Relaxed structures from a DFT study of N in place of O at the head-to-tail 90° domain wall on (011) in polar orthorhombic (Pca21) HfO2

They can include metastable forms and reference structures, such as a clean host or a free molecule. Learned potentials proposed many of the starting structures, and made any amorphous part.

The defect with the wall at one place (Hf88NO175, charge -1), relaxed in r2SCAN+rVV10:
264
Lattice="7.1141 5.2312 0 0 10.4624 0 3.5564 -0.0795 39.3342" pbc="T T T"
O 1.441 3.363 0.309
O 1.441 8.594 0.309
O 4.859 3.719 0.776
O 1.612 6.043 0.826
O 4.859 8.95 0.776
O 1.612 11.274 0.826
Hf 6.678 7.951 0.868
Hf 6.678 13.182 0.868
Hf 3.161 2.458 0.969
O 5.033 6.356 1.011
Hf 3.161 7.689 0.969
O 5.033 11.587 1.011
O 6.782 9.683 2.133
O 6.782 14.915 2.133
O 2.951 4.049 2.513
O 2.951 9.28 2.512
Hf 4.834 5.03 2.63
O 7.163 7.094 2.622
Hf 4.834 10.261 2.63
O 7.163 12.325 2.622
Hf 1.33 5.388 2.784
O 3.193 6.646 2.783
Hf 1.33 10.62 2.784
O 3.193 11.877 2.783
O 4.96 8.525 3.868
O 4.96 13.757 3.868
O 1.149 3.794 4.347
O 1.149 9.025 4.347
Hf 3.004 2.763 4.424
O 5.439 5.906 4.358
Hf 3.004 7.995 4.424
O 5.439 11.137 4.358
O 1.422 1.195 4.63
O 1.422 6.426 4.63
Hf 6.655 7.66 4.571
Hf 6.655 12.891 4.571
O 3.183 4.512 5.625
O 3.183 9.743 5.625
O 3.681 7.132 6.126
O 6.459 9.224 6.128
O 3.681 12.364 6.126
O 6.458 14.455 6.128
Hf 1.206 5.034 6.212
Hf 1.206 10.265 6.212
Hf 4.872 5.375 6.338
Hf 4.872 10.606 6.338
O 6.738 6.599 6.414
O 6.738 11.83 6.414
O 1.398 3.277 7.397
O 1.397 8.509 7.397
O 4.667 3.809 7.904
O 1.909 5.892 7.906
O 4.667 9.04 7.904
O 1.908 11.124 7.906
Hf 6.527 7.991 7.996
Hf 6.527 13.222 7.996
Hf 3.089 2.42 8.12
Hf 3.089 7.651 8.12
O 4.948 6.429 8.193
O 4.948 11.66 8.193
O 6.728 4.518 9.168
O 6.728 9.75 9.168
O 2.879 3.978 9.682
O 7.239 7.13 9.683
O 2.88 9.21 9.682
O 7.239 12.361 9.682
Hf 4.739 5.032 9.772
Hf 4.739 10.263 9.773
Hf 1.305 5.371 9.9
Hf 1.305 10.603 9.899
O 3.163 6.592 9.974
O 3.163 11.823 9.974
O 4.944 3.27 10.94
O 4.944 8.501 10.941
O 1.092 3.809 11.458
O 5.455 5.889 11.459
O 1.093 9.041 11.458
O 5.456 11.119 11.46
Hf 2.954 2.755 11.554
Hf 2.954 7.986 11.554
Hf 6.633 7.647 11.682
Hf 6.633 12.877 11.68
O 1.377 1.196 11.752
O 1.377 6.427 11.752
O 3.157 4.516 12.714
O 3.159 9.746 12.718
O 3.672 1.894 13.235
O 6.422 3.974 13.234
O 3.668 7.127 13.236
O 6.423 9.205 13.238
Hf 8.282 10.26 13.334
Hf 8.282 15.491 13.331
Hf 4.846 5.369 13.457
O 6.705 6.585 13.533
Hf 4.849 10.597 13.461
O 6.706 11.818 13.53
O 1.373 3.266 14.498
O 1.371 8.5 14.497
O 1.888 0.654 15.011
O 4.635 3.805 15.003
O 1.884 5.883 15.014
O 4.64 9.033 15.017
Hf 6.502 7.977 15.121
Hf 6.495 13.215 15.112
Hf 3.065 2.414 15.24
Hf 3.058 7.647 15.243
O 4.914 6.427 15.306
O 4.922 11.654 15.308
O 6.698 4.504 16.286
O 6.699 9.732 16.292
O 2.854 3.981 16.795
O 7.204 7.107 16.795
O 2.864 9.209 16.797
O 7.212 12.352 16.787
Hf 4.706 5.037 16.884
Hf 4.715 10.256 16.895
Hf 8.397 5.364 17.016
Hf 8.389 10.593 17.028
O 3.136 1.359 17.079
O 3.115 6.598 17.087
O 4.899 3.279 18.058
O 4.897 8.53 18.13
O 5.34 5.908 18.558
O 8.222 9.03 18.584
O 5.394 11.135 18.569
O 8.216 14.272 18.578
Hf 2.937 2.742 18.683
Hf 2.932 7.974 18.698
Hf 6.613 7.636 18.839
Hf 6.598 12.899 18.79
O 8.498 6.413 18.854
O 8.452 11.646 18.871
O 3.121 4.415 20.038
O 3.124 9.663 20.02
O 6.419 3.939 20.303
O 6.473 9.245 20.345
O 3.629 1.854 20.362
O 3.531 7.054 20.39
Hf 8.189 5.082 20.471
Hf 8.266 10.289 20.48
Hf 4.886 5.359 20.608
N 6.634 6.574 20.642
Hf 4.842 10.555 20.574
O 6.627 11.841 20.609
O 8.456 8.633 21.805
O 8.429 13.868 21.78
O 4.939 3.685 22.244
O 8.774 6.064 22.179
O 4.893 8.926 22.197
O 8.573 11.326 22.21
Hf 3.128 2.565 22.318
Hf 3.111 7.812 22.337
Hf 6.612 7.79 22.255
Hf 6.648 12.995 22.317
O 4.848 11.529 22.425
O 4.747 6.317 22.477
O 3.072 4.313 23.68
O 3.08 9.525 23.704
O 6.89 4.125 23.92
O 6.858 9.38 23.954
O 2.888 1.73 24.135
Hf 4.978 5.005 24.063
Hf 8.558 5.384 24.149
O 6.803 6.734 24.064
O 2.787 6.986 24.138
Hf 4.964 10.261 24.073
O 6.763 11.971 24.119
Hf 8.537 10.596 24.183
O 4.944 3.298 25.371
O 4.936 8.518 25.354
O 4.552 5.926 25.82
Hf 6.874 7.955 25.81
O 8.714 8.966 25.796
O 4.561 11.15 25.845
Hf 6.88 13.189 25.842
O 8.71 14.204 25.808
Hf 3.243 2.417 26.022
O 8.458 6.37 26.034
Hf 3.233 7.652 26.011
O 8.442 11.595 26.06
O 6.72 4.46 27.123
O 6.721 9.679 27.125
O 3.43 3.995 27.584
Hf 8.681 5.016 27.63
O 6.269 7.098 27.576
O 3.433 9.227 27.584
Hf 8.678 10.24 27.639
O 6.265 12.33 27.592
Hf 5.041 5.359 27.767
O 3.156 6.597 27.844
Hf 5.047 10.582 27.78
O 3.154 1.364 27.851
O 8.521 8.505 28.895
O 8.519 13.74 28.89
Hf 3.38 2.739 29.433
O 5.23 3.778 29.371
O 8.021 5.877 29.363
Hf 3.376 7.969 29.429
O 5.228 9.006 29.374
O 8.023 11.11 29.365
Hf 6.823 7.632 29.539
Hf 6.824 12.867 29.548
O 4.955 6.398 29.629
O 4.956 11.63 29.639
O 3.192 4.481 30.662
O 3.191 9.712 30.662
O 9.814 7.102 31.144
O 9.813 12.333 31.143
O 7.02 3.974 31.153
Hf 5.172 5.021 31.207
O 7.02 9.205 31.152
Hf 5.172 10.25 31.211
Hf 8.61 5.351 31.327
Hf 8.609 10.581 31.33
O 6.746 6.588 31.414
O 6.748 11.818 31.419
O 4.983 3.275 32.445
O 4.983 8.506 32.447
O 4.489 5.878 32.921
O 8.805 9.007 32.922
O 4.489 11.11 32.922
O 8.805 14.238 32.922
Hf 6.962 7.957 32.991
Hf 6.961 13.189 32.993
Hf 3.288 2.405 33.115
Hf 3.287 7.636 33.114
O 8.536 6.393 33.199
O 8.537 11.624 33.2
O 6.775 4.446 34.276
O 6.775 9.677 34.276
O 3.468 3.971 34.701
O 6.281 7.076 34.697
O 3.467 9.202 34.701
O 6.281 12.307 34.697
Hf 8.756 5.023 34.776
Hf 8.756 10.254 34.777
Hf 5.064 5.329 34.898
Hf 5.064 10.559 34.899
O 3.234 1.361 34.972
O 3.234 6.592 34.971
O 8.586 8.533 36.05
O 8.586 13.764 36.05
O 5.169 3.726 36.487
O 8.171 5.94 36.476
O 5.169 8.957 36.487
O 8.171 11.172 36.476
Hf 3.394 2.671 36.591
Hf 3.393 7.902 36.591
Hf 6.853 7.673 36.657
Hf 6.853 12.904 36.657
O 5.006 6.335 36.765
O 5.006 11.566 36.765
O 6.983 4.061 38.111
O 6.983 9.292 38.111
O 10.317 9.557 38.065
O 10.317 14.789 38.065
O 9.969 6.967 38.321
O 9.969 12.199 38.321
Hf 5.207 5.006 38.375
Hf 5.207 10.237 38.375
Hf 8.588 5.317 38.473
O 6.887 6.676 38.465
Hf 8.588 10.548 38.474
O 6.887 11.907 38.465

The defect with the wall at one place (Hf88NO175, charge -1), relaxed in r2SCAN+rVV10:
264
Lattice="7.1141 5.2312 0 0 10.4624 0 3.5564 -0.0795 39.3342" pbc="T T T"
O 1.425 3.363 0.304
O 1.425 8.594 0.304
O 4.842 3.722 0.77
O 1.599 6.042 0.822
O 4.842 8.953 0.77
O 1.599 11.274 0.822
Hf 6.661 7.954 0.864
Hf 6.661 13.185 0.864
Hf 3.145 2.458 0.966
O 5.017 6.359 1.007
Hf 3.145 7.689 0.966
O 5.017 11.59 1.007
O 6.767 9.686 2.127
O 6.767 14.917 2.127
O 2.936 4.05 2.508
O 2.936 9.281 2.508
Hf 4.818 5.032 2.627
O 7.149 7.097 2.616
Hf 4.818 10.263 2.627
O 7.149 12.328 2.616
Hf 1.315 5.39 2.78
O 3.178 6.647 2.779
Hf 1.315 10.621 2.78
O 3.178 11.878 2.78
O 4.946 8.527 3.863
O 4.946 13.758 3.863
O 1.135 3.797 4.342
O 1.135 9.028 4.342
Hf 2.99 2.766 4.42
O 5.426 5.908 4.353
Hf 2.99 7.997 4.42
O 5.426 11.139 4.353
O 1.408 1.198 4.625
O 1.408 6.429 4.625
Hf 6.641 7.662 4.567
Hf 6.641 12.893 4.567
O 3.17 4.515 5.619
O 3.17 9.746 5.62
O 3.668 7.135 6.121
O 6.446 9.227 6.122
O 3.668 12.367 6.121
O 6.446 14.458 6.122
Hf 1.193 5.037 6.208
Hf 1.193 10.268 6.208
Hf 4.86 5.378 6.334
Hf 4.86 10.609 6.334
O 6.725 6.602 6.409
O 6.725 11.834 6.409
O 1.386 3.28 7.392
O 1.385 8.512 7.392
O 4.655 3.813 7.899
O 1.897 5.896 7.901
O 4.655 9.044 7.899
O 1.897 11.127 7.901
Hf 6.515 7.994 7.992
Hf 6.515 13.226 7.991
Hf 3.077 2.423 8.116
Hf 3.077 7.654 8.116
O 4.936 6.433 8.188
O 4.936 11.664 8.188
O 6.717 4.523 9.162
O 6.717 9.754 9.162
O 2.868 3.982 9.677
O 7.228 7.134 9.678
O 2.869 9.214 9.677
O 7.229 12.366 9.677
Hf 4.728 5.036 9.768
Hf 4.728 10.267 9.769
Hf 1.294 5.376 9.896
Hf 1.294 10.607 9.895
O 3.152 6.596 9.969
O 3.152 11.827 9.969
O 4.933 3.273 10.933
O 4.934 8.505 10.934
Hf 2.944 2.76 11.549
O 1.082 3.814 11.453
O 5.446 5.893 11.454
Hf 2.944 7.991 11.549
O 1.083 9.045 11.453
O 5.447 11.123 11.454
O 1.367 1.201 11.748
O 1.367 6.432 11.747
Hf 6.623 7.651 11.678
Hf 6.622 12.881 11.675
O 3.148 4.522 12.707
O 3.15 9.752 12.711
O 3.665 1.901 13.229
O 6.411 3.977 13.228
O 3.662 7.133 13.231
O 6.411 9.209 13.232
Hf 8.272 10.264 13.328
Hf 8.272 15.494 13.326
Hf 4.838 5.374 13.453
O 6.696 6.59 13.528
Hf 4.84 10.603 13.457
O 6.697 11.822 13.525
O 1.366 3.269 14.487
O 1.364 8.502 14.487
O 1.885 0.657 15.003
O 4.624 3.812 14.999
O 1.877 5.888 15.009
O 4.629 9.042 15.014
Hf 6.493 7.986 15.114
Hf 6.486 13.221 15.108
Hf 3.058 2.417 15.233
Hf 3.052 7.651 15.237
O 4.907 6.433 15.301
O 4.916 11.661 15.302
O 6.693 4.519 16.262
O 6.694 9.747 16.273
O 2.84 3.981 16.788
O 7.207 7.119 16.783
O 2.847 9.211 16.791
O 7.207 12.363 16.785
Hf 4.699 5.038 16.879
Hf 4.708 10.26 16.893
Hf 8.387 5.376 17.005
Hf 8.381 10.605 17.019
O 3.136 1.361 17.073
O 3.114 6.599 17.082
O 4.907 3.271 18.032
O 4.901 8.521 18.093
O 5.373 5.9 18.548
O 8.185 9.046 18.576
O 5.415 11.13 18.574
O 8.175 14.288 18.573
Hf 2.929 2.765 18.664
Hf 2.923 8.001 18.678
O 8.49 6.434 18.84
Hf 6.609 7.635 18.832
Hf 6.594 12.889 18.794
O 8.446 11.669 18.862
O 3.121 4.486 19.891
O 3.122 9.73 19.888
O 6.379 3.937 20.335
O 3.644 1.9 20.356
Hf 8.188 5.083 20.441
O 3.567 7.109 20.375
O 6.428 9.251 20.368
Hf 8.268 10.286 20.447
Hf 4.867 5.397 20.592
Hf 4.818 10.588 20.572
O 6.662 11.84 20.644
N 6.657 6.582 20.652
O 8.438 8.588 21.735
O 8.401 13.823 21.73
O 8.931 5.95 22.135
O 4.696 9.014 22.145
O 4.719 3.787 22.173
Hf 6.482 7.912 22.195
O 8.831 11.208 22.156
Hf 6.486 13.168 22.248
Hf 3.044 2.476 22.323
Hf 3.021 7.711 22.34
O 4.896 11.612 22.438
O 4.825 6.398 22.471
O 6.68 4.371 23.744
O 2.906 4.076 23.826
O 2.912 9.297 23.837
O 6.672 9.6 23.801
Hf 4.676 5.049 24.046
O 7.065 7.014 23.958
Hf 4.686 10.278 24.043
O 7.049 12.253 23.985
O 3.026 1.471 24.14
Hf 8.418 5.357 24.108
Hf 8.404 10.578 24.141
O 2.988 6.702 24.156
O 4.896 3.344 25.344
O 4.887 8.575 25.35
O 4.768 6.033 25.822
Hf 6.767 7.907 25.835
O 8.583 8.905 25.81
O 4.766 11.259 25.825
O 8.574 14.136 25.809
Hf 3.171 2.437 25.948
Hf 3.162 7.675 25.949
Hf 6.766 13.133 25.865
O 8.416 6.306 25.991
O 8.396 11.539 26.016
O 6.667 4.404 27.167
O 6.669 9.633 27.168
O 3.383 4.035 27.529
O 3.376 9.269 27.531
Hf 8.61 5.009 27.618
O 6.324 7.053 27.623
Hf 8.613 10.232 27.627
O 6.307 12.285 27.639
O 3.145 1.405 27.769
Hf 5.012 5.366 27.764
O 3.146 6.635 27.769
Hf 5.012 10.589 27.768
O 8.504 8.512 28.908
O 8.499 13.744 28.903
Hf 3.344 2.733 29.412
O 5.19 3.76 29.365
O 8.039 5.887 29.369
Hf 3.338 7.965 29.411
O 5.187 8.989 29.362
O 8.039 11.119 29.371
O 4.92 6.391 29.621
Hf 6.805 7.637 29.554
O 4.917 11.62 29.627
Hf 6.804 12.869 29.563
O 3.171 4.47 30.662
O 3.17 9.7 30.663
O 6.995 3.979 31.148
O 9.805 7.099 31.137
O 6.994 9.21 31.146
O 9.804 12.329 31.137
Hf 5.142 5.015 31.202
Hf 5.141 10.244 31.203
Hf 8.594 5.349 31.326
Hf 8.594 10.578 31.327
O 6.723 6.587 31.41
O 6.723 11.816 31.414
O 4.966 3.275 32.448
O 4.965 8.505 32.449
O 4.47 5.877 32.916
O 8.783 9.003 32.917
O 4.469 11.107 32.917
O 8.784 14.235 32.918
Hf 6.941 7.957 32.99
Hf 6.941 13.189 32.992
Hf 3.269 2.405 33.109
Hf 3.268 7.635 33.109
O 8.518 6.392 33.193
O 8.519 11.623 33.193
O 6.757 4.444 34.275
O 6.757 9.675 34.274
O 3.447 3.972 34.696
O 6.265 7.073 34.692
O 3.448 9.203 34.696
O 6.265 12.304 34.693
Hf 8.738 5.023 34.773
Hf 8.737 10.254 34.773
Hf 5.045 5.327 34.894
Hf 5.045 10.558 34.895
O 3.216 1.361 34.966
O 3.216 6.593 34.966
O 8.568 8.533 36.045
O 8.568 13.764 36.045
O 5.149 3.724 36.482
O 8.157 5.942 36.472
O 5.15 8.955 36.482
O 8.157 11.173 36.472
Hf 3.375 2.67 36.586
Hf 3.375 7.901 36.587
Hf 6.835 7.673 36.653
Hf 6.835 12.905 36.653
O 4.989 6.333 36.76
O 4.989 11.565 36.76
O 6.965 4.063 38.103
O 6.965 9.294 38.103
O 10.3 9.557 38.061
O 10.3 14.789 38.061
O 9.954 6.967 38.318
O 9.954 12.198 38.318
Hf 5.19 5.006 38.371
Hf 5.19 10.238 38.371
Hf 8.572 5.318 38.47
O 6.871 6.678 38.461
Hf 8.572 10.549 38.471
O 6.871 11.909 38.461
